Relaxed structures from a DFT study of a regular Si-O bond near the interface of SiO2 on the polar faces of GaN

They can include metastable forms and reference structures, such as a clean host or a free molecule. Learned potentials proposed many of the starting structures, and made any amorphous part.

A reaction's end (Ga79H8N75O74Si33), relaxed in r2SCAN:
269
Lattice="11.4786 0 0 -0.4415 11.4701 0 0.483 -0.349 25.1699" pbc="T T T"
N 2.299 8.852 0.429
N 8.453 7.205 0.51
N 4.594 11.121 0.601
N 9.379 4.185 0.698
N 6.249 4.884 0.743
N 3.223 5.737 0.711
N 0.114 6.482 0.716
N 5.408 8.017 0.683
N 1.886 0.465 0.845
N 1.008 3.471 0.846
N 10.705 9.567 0.823
N 7.717 10.361 0.843
N 10.311 1.191 0.905
N 7.198 1.928 0.895
N 4.114 2.725 0.963
Ga 4.071 9.354 1.213
Ga 8.014 5.434 1.273
Ga 1.879 7.064 1.261
Ga 10.25 7.738 1.255
Ga 7.195 8.554 1.329
Ga 1.025 10.092 1.316
Ga 6.757 0.119 1.393
Ga 3.717 0.887 1.35
Ga 8.976 2.435 1.442
Ga 2.764 3.998 1.431
Ga 11.12 4.74 1.365
Ga 4.999 6.206 1.37
Ga 0.561 1.707 1.501
Ga 5.884 3.188 1.527
Ga 9.45 10.892 1.496
N 1.901 7.043 3.24
N 10.25 7.774 3.242
N 4.098 9.317 3.21
N 3.683 0.888 3.327
N 11.146 4.72 3.321
N 8.064 5.49 3.261
N 4.995 6.255 3.311
N 7.195 8.538 3.283
N 1.021 10.067 3.277
N 6.76 0.122 3.352
N 0.584 1.677 3.418
N 8.955 2.435 3.392
N 5.88 3.187 3.439
N 2.772 3.976 3.362
N 9.418 10.846 3.416
Ga 3.223 5.77 3.941
Ga 0.122 6.521 3.898
Ga 8.508 7.256 3.941
Ga 5.418 8.05 3.924
Ga 2.356 8.812 3.918
Ga 10.738 9.539 3.946
Ga 1.915 0.375 3.96
Ga 10.29 1.167 4.03
Ga 7.2 1.899 4.03
Ga 4.093 2.678 3.994
Ga 1.005 3.473 3.995
Ga 9.377 4.232 3.977
Ga 6.322 4.993 3.988
Ga 7.641 10.316 3.987
Ga 4.551 11.076 3.956
N 1.903 0.372 5.91
N 4.099 2.687 5.937
N 1.012 3.458 5.923
N 9.378 4.223 5.931
N 6.318 4.989 5.936
N 3.245 5.758 5.884
N 0.134 6.516 5.869
N 8.51 7.261 5.905
N 5.439 8.047 5.896
N 2.37 8.814 5.873
N 10.74 9.549 5.898
N 7.65 10.319 5.947
N 4.563 11.079 5.914
N 10.294 1.153 5.972
N 7.195 1.906 5.971
Ga 3.671 0.886 6.533
Ga 2.775 3.985 6.541
Ga 11.157 4.725 6.526
Ga 1.918 7.028 6.491
Ga 10.275 7.778 6.534
Ga 1.023 10.055 6.538
Ga 6.761 0.119 6.591
Ga 0.599 1.666 6.56
Ga 8.963 2.428 6.585
Ga 5.871 3.204 6.575
Ga 8.065 5.493 6.608
Ga 5.001 6.266 6.568
Ga 7.201 8.538 6.579
Ga 4.125 9.308 6.575
Ga 9.428 10.823 6.577
N 1.943 7.026 8.418
N 3.669 0.892 8.464
N 0.624 1.666 8.506
N 8.97 2.409 8.531
N 5.867 3.205 8.527
N 2.764 4.002 8.473
N 11.152 4.708 8.465
N 5.021 6.267 8.529
N 10.266 7.774 8.487
N 7.218 8.545 8.547
N 1.022 10.033 8.489
N 9.453 10.819 8.546
N 6.769 0.124 8.552
N 8.052 5.481 8.579
N 4.146 9.312 8.554
Ga 0.174 6.507 8.994
Ga 1.927 0.344 9.123
Ga 10.343 1.16 9.135
Ga 4.061 2.697 9.084
Ga 1.019 3.47 9.142
Ga 2.354 8.775 9.123
Ga 7.19 1.927 9.168
Ga 9.399 4.196 9.155
Ga 3.244 5.767 9.151
Ga 8.522 7.263 9.212
Ga 5.477 8.021 9.213
Ga 10.764 9.515 9.186
Ga 7.677 10.331 9.187
Ga 4.536 11.142 9.166
Ga 6.275 4.967 9.256
N 0.236 6.512 10.863
N 1.937 0.27 11.032
N 3.987 2.729 10.967
N 10.408 1.161 11.083
N 7.179 1.937 11.12
N 0.982 3.495 11.12
N 9.39 4.166 11.106
N 3.269 5.795 11.063
N 2.406 8.764 11.082
N 7.739 10.365 11.141
N 8.516 7.245 11.202
N 5.507 8.055 11.239
N 10.795 9.443 11.226
N 4.5 11.182 11.155
N 6.224 4.939 11.273
Ga 4.15 9.357 11.473
Ga 11.147 4.826 11.594
Ga 6.769 0.155 11.737
Ga 0.745 1.648 11.681
Ga 8.988 2.367 11.716
Ga 5.726 3.084 11.734
Ga 10.36 7.567 11.665
Ga 9.546 10.845 11.655
Ga 2.771 4.039 11.763
Ga 8.03 5.414 11.782
Ga 1.918 6.98 11.768
Ga 1.121 10.005 11.808
Ga 3.584 1.067 11.871
Ga 7.281 8.609 11.913
Ga 4.925 6.274 11.965
O 2.027 1.511 13.149
O 10.659 5.995 13.079
O 4.95 2.076 13.225
H 2.79 4.153 13.286
H 1.689 6.911 13.274
O 10.705 -0.15 13.508
O 8.947 1.798 13.455
O 6.144 11.25 13.47
O 8.193 5.265 13.577
O 1.256 9.779 13.647
O 7.411 8.932 13.722
O 4.727 6.428 13.795
H 2.139 2.098 13.911
H 10.916 10.724 13.932
Si 9.619 5.535 14.253
Si 9.643 0.8 14.47
Si 6.934 10.29 14.477
Si 4.956 2.436 14.813
O 6.042 3.65 14.913
O 3.047 8.108 14.915
Si 2.242 9.517 14.91
O 3.381 10.688 14.928
O 10.124 4.182 14.971
Si 3.851 6.707 15.124
O 8.237 11.128 15.062
O 3.477 2.932 15.298
O 9.623 6.778 15.299
O 2.748 5.504 15.351
O 10.54 1.606 15.541
O 5.366 1.177 15.738
O 0.962 3.436 15.708
O 5.875 10.115 15.705
Si 2.462 4.027 15.945
Si 10.864 3.156 15.97
O 7.33 5.856 16.038
Si 4.584 11.069 15.962
Si 6.745 4.333 16.196
O 1.396 9.613 16.271
Si 8.498 6.935 16.44
O 4.712 6.807 16.543
O 8.146 8.512 16.642
O 7.871 3.308 16.73
O 10.401 9.933 16.861
O 5.579 4.465 17.319
O 10.312 3.323 17.502
O 2.611 4.087 17.529
Si 0.397 9.629 17.515
Si 8.926 9.663 17.497
O 4.086 10.831 17.481
O 7.974 10.95 17.716
Si 5.212 5.959 17.86
O 9.075 6.471 17.879
Si 8.775 3.199 18.08
O 0.442 8.193 18.283
O 0.831 10.82 18.541
O 6.552 6.448 18.688
O 8.504 1.81 18.846
Si 2.693 4.872 18.925
O 4.009 5.827 18.928
Si 4.768 -0.148 19.007
Si 7.906 0.316 19.02
O 9.306 9.207 19.012
O 6.313 0.298 19.142
O 8.312 4.37 19.111
O 1.395 5.816 19.146
Si 8.084 5.981 19.071
O 3.893 1.196 19.258
Si 0.927 7.31 19.562
O 2.812 3.678 19.99
O 3.928 10.081 19.995
Si 1.114 -0.131 20.082
O 2.212 8.046 20.205
O 1.582 1.4 20.329
Si 3.055 2.116 20.307
Si 9.352 10.114 20.367
O 8.049 11.069 20.359
O 8.543 6.636 20.465
O 10.602 11.131 20.478
O 11.178 7.14 20.624
Si 2.795 9.374 20.928
O 1.578 10.434 21.062
Si 9.727 7.371 21.296
O 9.434 8.957 21.477
O 3.935 2.191 21.659
O 5.335 0.036 22.325
O 3.212 8.916 22.435
Si 4.819 1.477 22.794
O 9.645 6.754 22.815
O 5.71 8.961 23.4
O 4.921 4.473 23.495
O 11.056 4.591 23.531
O 1.111 7.643 23.505
O 6.04 2.237 23.553
O 9.779 2.224 23.61
O 8.362 4.411 23.627
O 2.325 5.039 23.555
O 6.965 6.559 23.648
O 1.115 1.18 23.723
O 7.786 -0.252 23.791
O 4.268 6.911 23.794
O 8.306 8.631 23.835
Si 2.284 8.693 23.771
O 9.908 10.645 23.82
Ga 5.597 10.704 23.774
O 3.691 1.04 23.945
Ga 0.759 5.892 23.927
Si 8.519 7.045 23.943
O 1.649 10.197 23.868
Si 9.79 3.764 24.043
Ga 6.602 4.001 23.963
Ga 10.851 0.887 24.103
Si 3.776 5.38 24.085
Si 5.729 7.56 24.082
Si 8.441 10.166 24.243
Si 2.309 0.277 24.256
H 7.655 1.544 25.039
H 1.499 3.069 24.992
H 11.131 9.337 24.977
H 4.68 2.398 25.118

A reaction's end (Ga79H8N75O74Si33), relaxed in r2SCAN:
269
Lattice="11.4786 0 0 -0.4415 11.4701 0 0.483 -0.349 25.1699" pbc="T T T"
N 2.294 8.853 0.439
N 8.448 7.209 0.515
N 4.583 11.119 0.604
N 9.369 4.189 0.699
N 6.238 4.886 0.744
N 3.212 5.738 0.718
N 0.107 6.487 0.715
N 5.401 8.017 0.69
N 1.877 0.467 0.844
N 0.998 3.474 0.847
N 10.699 9.569 0.825
N 7.71 10.361 0.843
N 10.304 1.194 0.905
N 7.186 1.931 0.896
N 4.099 2.728 0.964
Ga 4.062 9.354 1.221
Ga 8.003 5.438 1.269
Ga 1.869 7.067 1.267
Ga 10.243 7.741 1.256
Ga 7.187 8.556 1.329
Ga 1.018 10.095 1.318
Ga 6.747 0.12 1.387
Ga 3.707 0.889 1.35
Ga 8.966 2.437 1.436
Ga 2.751 4.001 1.437
Ga 11.111 4.745 1.361
Ga 4.987 6.208 1.373
Ga 0.554 1.709 1.5
Ga 5.868 3.192 1.524
Ga 9.444 10.895 1.494
N 1.886 7.052 3.249
N 10.239 7.781 3.244
N 4.08 9.323 3.22
N 6.74 0.126 3.345
N 3.667 0.895 3.33
N 11.135 4.729 3.318
N 8.047 5.501 3.257
N 4.975 6.261 3.313
N 7.178 8.542 3.28
N 1.01 10.075 3.279
N 0.572 1.683 3.419
N 8.94 2.442 3.388
N 5.856 3.196 3.438
N 2.754 3.982 3.369
N 9.406 10.85 3.417
Ga 3.204 5.776 3.948
Ga 0.108 6.527 3.905
Ga 8.495 7.266 3.937
Ga 5.402 8.055 3.924
Ga 2.336 8.821 3.931
Ga 10.731 9.545 3.947
Ga 1.901 0.381 3.966
Ga 10.277 1.175 4.025
Ga 7.179 1.905 4.01
Ga 4.071 2.684 4.002
Ga 0.988 3.479 3.997
Ga 9.364 4.245 3.963
Ga 6.304 5.002 3.981
Ga 7.624 10.321 3.972
Ga 4.532 11.084 3.961
N 1.885 0.383 5.92
N 7.164 1.917 5.945
N 0.987 3.465 5.928
N 9.361 4.247 5.913
N 6.294 5.005 5.927
N 3.218 5.766 5.895
N 0.117 6.524 5.877
N 8.495 7.28 5.9
N 5.415 8.053 5.896
N 2.34 8.831 5.893
N 10.738 9.559 5.901
N 7.625 10.326 5.927
N 4.535 11.092 5.925
N 10.276 1.165 5.971
N 4.066 2.695 5.952
Ga 8.929 2.454 6.538
Ga 11.138 4.734 6.532
Ga 1.896 7.041 6.506
Ga 10.261 7.793 6.538
Ga 9.405 10.82 6.547
Ga 6.745 0.13 6.57
Ga 3.641 0.894 6.559
Ga 0.585 1.674 6.567
Ga 5.847 3.218 6.554
Ga 2.74 3.997 6.557
Ga 8.044 5.512 6.591
Ga 4.973 6.275 6.572
Ga 7.177 8.549 6.57
Ga 4.101 9.313 6.575
Ga 1.006 10.082 6.577
N 1.921 7.046 8.434
N 6.755 0.136 8.527
N 3.634 0.899 8.511
N 0.599 1.668 8.523
N 8.912 2.454 8.465
N 5.834 3.227 8.5
N 2.709 4.011 8.499
N 11.133 4.715 8.476
N 4.98 6.273 8.535
N 10.255 7.798 8.492
N 7.188 8.557 8.536
N 4.117 9.315 8.55
N 9.426 10.809 8.497
N 8.025 5.51 8.554
N 1.008 10.091 8.555
Ga 10.26 1.173 9.015
Ga 0.152 6.52 9.003
Ga 7.155 1.947 9.13
Ga 4.04 2.728 9.064
Ga 9.364 4.221 9.13
Ga 2.326 8.795 9.15
Ga 4.537 11.13 9.132
Ga 1.898 0.395 9.232
Ga 0.967 3.458 9.189
Ga 6.257 4.983 9.233
Ga 3.206 5.773 9.18
Ga 8.504 7.286 9.198
Ga 5.452 8.028 9.208
Ga 10.739 9.543 9.212
Ga 7.665 10.341 9.171
N 10.225 1.186 10.89
N 3.978 2.76 10.948
N 0.219 6.522 10.868
N 7.115 1.958 11.077
N 9.348 4.209 11.069
N 3.221 5.769 11.104
N 2.364 8.801 11.101
N 7.732 10.37 11.12
N 4.528 11.15 11.118
N 0.892 3.43 11.213
N 6.211 4.955 11.241
N 8.502 7.276 11.175
N 5.48 8.054 11.229
N 1.92 0.406 11.289
N 10.784 9.488 11.255
Ga 4.12 9.338 11.492
Ga 11.098 4.843 11.607
Ga 6.793 0.164 11.705
Ga 3.737 1.048 11.737
Ga 0.423 1.573 11.715
Ga 8.913 2.417 11.66
Ga 5.713 3.122 11.721
Ga 10.343 7.595 11.673
Ga 9.53 10.912 11.681
Ga 2.71 4.002 11.793
Ga 8.008 5.454 11.762
Ga 1.886 7 11.792
Ga 7.265 8.621 11.893
Ga 1.087 10.036 11.933
Ga 4.916 6.266 11.951
O 10.623 6.04 13.056
O 10.966 0.343 13.18
O 4.877 2.061 13.21
H 2.723 3.947 13.316
H 1.667 6.934 13.3
O 8.927 1.991 13.421
O 6.651 -0.128 13.453
O 8.157 5.35 13.553
O 7.392 8.958 13.686
O 1.457 9.778 13.683
O 4.861 6.35 13.778
Si 9.831 0.947 14.25
Si 9.584 5.594 14.24
Si 7.081 10.383 14.405
O 8.514 11.132 14.746
Si 4.962 2.457 14.806
O 3.261 8.124 14.812
O 6.079 3.647 14.867
Si 2.404 9.496 14.94
O 10.071 4.254 14.969
O 3.535 10.674 14.975
Si 3.986 6.705 15.09
O 3.51 2.976 15.323
O 2.839 5.554 15.295
O 9.63 6.848 15.267
O 10.582 1.716 15.448
O 0.955 3.639 15.592
O 6.112 10.278 15.718
O 5.387 1.23 15.762
Si 10.899 3.236 15.915
Si 2.472 4.101 15.895
O 7.392 5.843 16.038
Si 4.737 11.098 15.981
H 2.601 1.44 16.159
Si 6.792 4.319 16.163
O 1.588 9.428 16.326
Si 8.536 6.956 16.439
O 4.817 6.819 16.52
O 1.816 1.052 16.556
O 7.902 3.288 16.712
O 8.199 8.534 16.656
O 10.542 9.839 16.863
H 2.134 0.583 17.334
O 5.621 4.458 17.283
O 10.367 3.374 17.461
O 2.584 4.173 17.481
Si 0.525 9.511 17.512
Si 9.054 9.647 17.488
O 4.241 10.794 17.492
O 8.164 10.986 17.674
Si 5.282 5.954 17.837
O 9.133 6.485 17.868
Si 8.841 3.211 18.041
O 0.508 8.092 18.311
O 0.98 10.687 18.568
O 6.613 6.437 18.678
O 8.597 1.829 18.827
Si 2.761 4.869 18.907
O 4.065 5.841 18.89
Si 4.916 -0.21 19.026
Si 8.049 0.321 18.985
O 9.387 9.186 19.013
O 6.457 0.248 19.131
O 8.37 4.371 19.084
Si 8.147 5.979 19.056
O 4.02 1.123 19.272
O 1.475 5.774 19.278
Si 0.993 7.275 19.627
O 2.964 3.631 19.904
O 4.064 10.017 20.01
Si 1.232 -0.169 20.072
O 1.661 1.386 20.226
Si 3.146 2.077 20.262
O 2.256 8.066 20.251
O 8.186 11.09 20.336
Si 9.451 10.092 20.362
O 8.601 6.624 20.458
O 10.734 11.066 20.485
O 11.236 7.122 20.683
Si 2.898 9.373 20.956
O 1.743 10.499 21.093
Si 9.768 7.357 21.31
O 9.481 8.945 21.484
O 3.951 2.172 21.657
O 5.342 0.024 22.329
O 3.261 8.917 22.479
Si 4.826 1.465 22.798
O 9.655 6.745 22.831
O 5.733 8.954 23.408
O 4.911 4.46 23.506
O 11.057 4.584 23.538
O 1.124 7.642 23.504
O 6.043 2.229 23.561
O 9.773 2.223 23.615
O 8.356 4.406 23.628
O 2.321 5.036 23.559
O 1.114 1.18 23.72
O 6.969 6.557 23.658
O 7.782 -0.25 23.799
O 4.274 6.902 23.802
O 8.316 8.633 23.831
Si 2.292 8.694 23.782
O 9.906 10.649 23.822
Ga 5.595 10.693 23.781
O 3.693 1.029 23.945
Ga 0.755 5.894 23.924
Si 8.522 7.048 23.946
O 1.641 10.192 23.872
Si 9.785 3.763 24.043
Ga 6.597 3.996 23.963
Ga 10.85 0.889 24.102
Si 3.77 5.375 24.091
Si 5.731 7.554 24.089
Si 8.439 10.167 24.242
Si 2.306 0.273 24.252
H 7.64 1.549 25.039
H 1.492 3.073 24.993
H 11.127 9.34 24.978
H 4.659 2.403 25.118

A reaction's end (Ga79H8N75O74Si33), relaxed in r2SCAN:
269
Lattice="11.4786 0 0 -0.4415 11.4701 0 0.483 -0.349 25.1699" pbc="T T T"
N 2.321 8.86 0.43
N 8.476 7.213 0.511
N 4.617 11.131 0.601
N 9.404 4.194 0.697
N 6.271 4.894 0.74
N 3.245 5.746 0.715
N 0.137 6.49 0.721
N 5.43 8.029 0.684
N 1.912 0.475 0.847
N 1.034 3.481 0.847
N 10.731 9.576 0.824
N 7.743 10.372 0.845
N 10.338 1.199 0.903
N 7.223 1.938 0.892
N 4.139 2.736 0.962
Ga 4.093 9.365 1.214
Ga 8.038 5.442 1.269
Ga 1.902 7.075 1.263
Ga 10.275 7.748 1.256
Ga 7.22 8.564 1.326
Ga 1.051 10.102 1.318
Ga 6.781 0.129 1.389
Ga 3.743 0.897 1.35
Ga 9.003 2.443 1.438
Ga 2.789 4.008 1.434
Ga 11.145 4.749 1.366
Ga 5.023 6.217 1.367
Ga 0.586 1.716 1.5
Ga 5.909 3.2 1.523
Ga 9.478 10.901 1.497
N 1.93 7.06 3.242
N 10.281 7.789 3.245
N 4.125 9.33 3.214
N 6.789 0.134 3.349
N 3.713 0.901 3.328
N 11.177 4.734 3.323
N 8.094 5.504 3.258
N 5.023 6.268 3.308
N 7.225 8.549 3.279
N 1.052 10.082 3.279
N 0.615 1.689 3.418
N 8.988 2.447 3.388
N 5.91 3.201 3.436
N 2.801 3.99 3.366
N 9.451 10.858 3.418
Ga 3.251 5.787 3.939
Ga 0.153 6.536 3.899
Ga 8.539 7.27 3.939
Ga 5.449 8.062 3.919
Ga 2.382 8.828 3.925
Ga 1.945 0.389 3.962
Ga 10.322 1.181 4.03
Ga 7.232 1.912 4.019
Ga 4.124 2.691 3.993
Ga 1.034 3.485 3.996
Ga 9.407 4.246 3.972
Ga 6.352 5.008 3.982
Ga 10.774 9.553 3.952
Ga 7.673 10.326 3.978
Ga 4.58 11.09 3.957
N 1.938 0.39 5.913
N 4.135 2.703 5.938
N 1.043 3.471 5.927
N 9.411 4.24 5.926
N 6.353 5.009 5.93
N 3.276 5.781 5.883
N 0.17 6.535 5.869
N 8.548 7.278 5.904
N 5.474 8.06 5.891
N 2.397 8.837 5.885
N 10.787 9.569 5.908
N 7.687 10.329 5.936
N 4.596 11.096 5.919
N 10.332 1.169 5.974
N 7.234 1.923 5.957
Ga 3.7 0.903 6.537
Ga 2.808 4.007 6.528
Ga 11.189 4.745 6.521
Ga 1.95 7.049 6.5
Ga 10.313 7.798 6.536
Ga 6.806 0.136 6.572
Ga 0.637 1.679 6.572
Ga 8.999 2.446 6.577
Ga 5.914 3.221 6.559
Ga 8.102 5.51 6.605
Ga 5.034 6.282 6.565
Ga 7.236 8.552 6.574
Ga 4.159 9.317 6.567
Ga 1.063 10.087 6.568
Ga 9.463 10.836 6.572
N 1.978 7.056 8.431
N 6.827 0.141 8.527
N 3.706 0.912 8.477
N 0.665 1.679 8.524
N 9.006 2.429 8.519
N 5.921 3.227 8.508
N 2.802 4.028 8.456
N 11.185 4.735 8.456
N 5.054 6.28 8.528
N 10.309 7.801 8.489
N 7.255 8.557 8.543
N 4.184 9.316 8.542
N 1.074 10.09 8.54
N 9.49 10.829 8.531
N 8.094 5.501 8.578
Ga 4.114 2.734 9.04
Ga 0.208 6.529 9.002
Ga 10.367 1.168 9.125
Ga 1.053 3.497 9.125
Ga 2.395 8.804 9.143
Ga 4.601 11.141 9.105
Ga 1.976 0.401 9.207
Ga 7.232 1.942 9.158
Ga 9.44 4.21 9.153
Ga 6.317 4.987 9.247
Ga 3.277 5.785 9.155
Ga 8.566 7.283 9.21
Ga 5.517 8.03 9.21
Ga 10.805 9.543 9.196
Ga 7.722 10.341 9.18
N 4.058 2.77 10.922
N 0.268 6.54 10.872
N 10.407 1.155 11.048
N 7.206 1.947 11.117
N 1.019 3.536 11.07
N 9.43 4.171 11.102
N 3.296 5.803 11.074
N 2.45 8.809 11.111
N 7.782 10.359 11.134
N 4.6 11.168 11.065
N 2.021 0.396 11.206
N 8.563 7.263 11.201
N 5.544 8.054 11.238
N 10.851 9.481 11.22
N 6.263 4.963 11.27
Ga 4.211 9.369 11.478
Ga 11.185 4.845 11.601
Ga 6.843 0.152 11.729
Ga 3.801 1.049 11.707
Ga 0.663 1.739 11.729
Ga 9.025 2.371 11.723
Ga 5.778 3.115 11.72
Ga 2.795 4.038 11.735
Ga 10.403 7.602 11.671
Ga 9.573 10.854 11.676
Ga 8.076 5.428 11.771
Ga 1.95 7.004 11.775
Ga 7.317 8.611 11.919
Ga 1.16 10.053 11.851
Ga 4.953 6.284 11.976
O 10.68 5.98 13.091
O 4.873 2.011 13.186
H 2.784 3.985 13.264
H 1.707 6.909 13.275
O 8.887 1.727 13.427
O 6.041 11.125 13.408
O 0.706 1.746 13.527
O 8.205 5.245 13.561
O 10.084 11.141 13.561
O 7.413 8.901 13.73
O 1.197 9.758 13.673
O 4.691 6.419 13.8
H 1.293 2.391 13.93
H 10.914 10.747 13.902
Si 9.628 5.502 14.252
Si 9.578 0.762 14.487
Si 6.872 10.246 14.471
Si 4.888 2.381 14.79
O 5.989 3.592 14.874
O 2.984 8.069 14.938
Si 2.188 9.482 14.93
O 3.321 10.656 14.921
O 10.105 4.137 14.96
Si 3.8 6.67 15.128
O 8.093 11.156 15.085
O 3.429 2.88 15.297
O 2.712 5.446 15.33
O 9.605 6.737 15.307
O 10.391 1.559 15.627
O 5.334 1.124 15.699
O 5.797 10.044 15.681
O 0.913 3.399 15.784
Si 10.808 3.104 15.982
Si 2.426 3.976 15.958
O 7.289 5.812 16.006
Si 4.532 11.025 15.95
Si 6.695 4.29 16.161
O 1.351 9.592 16.29
Si 8.459 6.885 16.428
O 4.655 6.771 16.549
O 8.106 8.462 16.639
O 7.816 3.269 16.712
O 10.349 9.905 16.865
O 5.532 4.43 17.285
O 10.254 3.321 17.511
O 2.622 4.056 17.535
Si 0.343 9.61 17.524
Si 8.874 9.618 17.495
O 4.04 10.812 17.473
O 7.904 10.889 17.718
Si 5.173 5.916 17.855
O 9.03 6.416 17.869
Si 8.717 3.163 18.067
O 0.401 8.174 18.291
O 0.777 10.803 18.549
O 6.514 6.409 18.676
O 8.457 1.767 18.825
Si 2.664 4.839 18.931
O 3.99 5.78 18.946
Si 4.719 -0.164 18.998
Si 7.855 0.279 19.012
O 9.264 9.171 19.011
O 6.263 0.277 19.141
O 8.242 4.323 19.108
O 1.366 5.79 19.127
Si 8.042 5.937 19.065
O 3.844 1.181 19.246
Si 0.899 7.281 19.555
O 2.748 3.648 20.003
O 3.876 10.07 19.989
Si 1.068 -0.165 20.096
O 2.192 8.004 20.201
Si 3.02 2.09 20.315
O 1.556 1.356 20.368
Si 9.306 10.085 20.362
O 8.001 11.035 20.354
O 8.518 6.594 20.455
O 10.553 11.107 20.485
O 11.154 7.11 20.621
Si 2.759 9.341 20.92
O 1.518 10.372 21.064
Si 9.699 7.341 21.281
O 9.394 8.925 21.469
O 3.932 2.176 21.647
O 5.347 0.037 22.323
O 3.209 8.898 22.422
Si 4.832 1.481 22.783
O 9.637 6.74 22.807
O 5.72 8.969 23.399
O 6.057 2.245 23.533
O 4.935 4.478 23.499
O 11.074 4.6 23.531
O 1.112 7.657 23.521
O 9.803 2.229 23.613
O 8.379 4.41 23.63
O 2.342 5.05 23.56
O 1.139 1.187 23.725
O 6.977 6.564 23.654
O 7.807 -0.247 23.793
O 4.284 6.919 23.799
O 8.32 8.636 23.844
Si 2.298 8.697 23.771
O 9.93 10.648 23.816
Ga 5.617 10.713 23.77
O 3.715 1.054 23.948
Ga 0.775 5.901 23.93
Si 8.531 7.049 23.945
O 1.681 10.208 23.869
Si 9.81 3.769 24.042
Ga 6.618 4.005 23.957
Ga 10.875 0.89 24.1
Si 3.793 5.389 24.088
Si 5.744 7.569 24.084
Si 8.463 10.172 24.244
Si 2.335 0.286 24.259
H 7.683 1.554 25.036
H 1.525 3.08 24.994
H 11.158 9.345 24.977
H 4.699 2.407 25.117
